Relaxed structures: F-43m CdS(110) on P4/nmm LaCuOSe(102)

2 cells of CdS(110) on 1 of LaCuOSe(102), with [1-10] along [010]; the film is strained by +1.6% and −2.5% in the plane and +0.1% along its normal. The learned potential PET-MAD placed the film on the substrate, for up to three pairs of terminations. DFT then relaxed up to 6 Å on each side of the interface, with the rest of the substrate held and the rest of the film rigid, and the same atoms of each slab alone.

The strained slab of F-43m CdS(110) alone (22 Cd and 22 S atoms), relaxed in r2SCAN+rVV10:
44
Lattice="4.0426 0 0 0 11.9122 0 0 0 34.56" pbc="T T F"
S 0.022 4.265 6.771
S 0.022 10.221 6.771
Cd 2.043 5.473 7.447
Cd 2.043 11.429 7.447
Cd 0.023 2.908 8.871
Cd 0.023 8.864 8.871
S 2.043 1.393 9.057
S 2.043 7.35 9.057
S 0.02 4.341 11.024
S 0.02 10.297 11.024
Cd 2.042 5.861 11.117
Cd 2.042 11.817 11.117
S 2.041 1.408 13.129
Cd 0.02 2.931 13.13
S 2.041 7.364 13.129
Cd 0.02 8.887 13.13
S 0.019 4.386 15.204
Cd 2.041 5.909 15.205
S 0.019 10.342 15.204
Cd 2.041 11.865 15.205
S 2.041 1.408 17.279
Cd 0.02 2.931 17.281
S 2.041 7.364 17.279
Cd 0.02 8.887 17.281
S 0.019 4.386 19.354
Cd 2.041 5.909 19.356
S 0.019 10.342 19.354
Cd 2.041 11.865 19.356
S 2.041 1.408 21.43
Cd 0.02 2.931 21.431
S 2.041 7.364 21.43
Cd 0.02 8.887 21.431
Cd 2.042 5.861 23.441
Cd 2.042 11.817 23.441
S 0.021 4.341 23.537
S 0.021 10.297 23.537
S 2.043 1.393 25.502
S 2.043 7.35 25.502
Cd 0.023 2.908 25.69
Cd 0.023 8.864 25.69
Cd 2.043 5.473 27.113
Cd 2.043 11.429 27.113
S 0.023 4.265 27.789
S 0.023 10.222 27.789
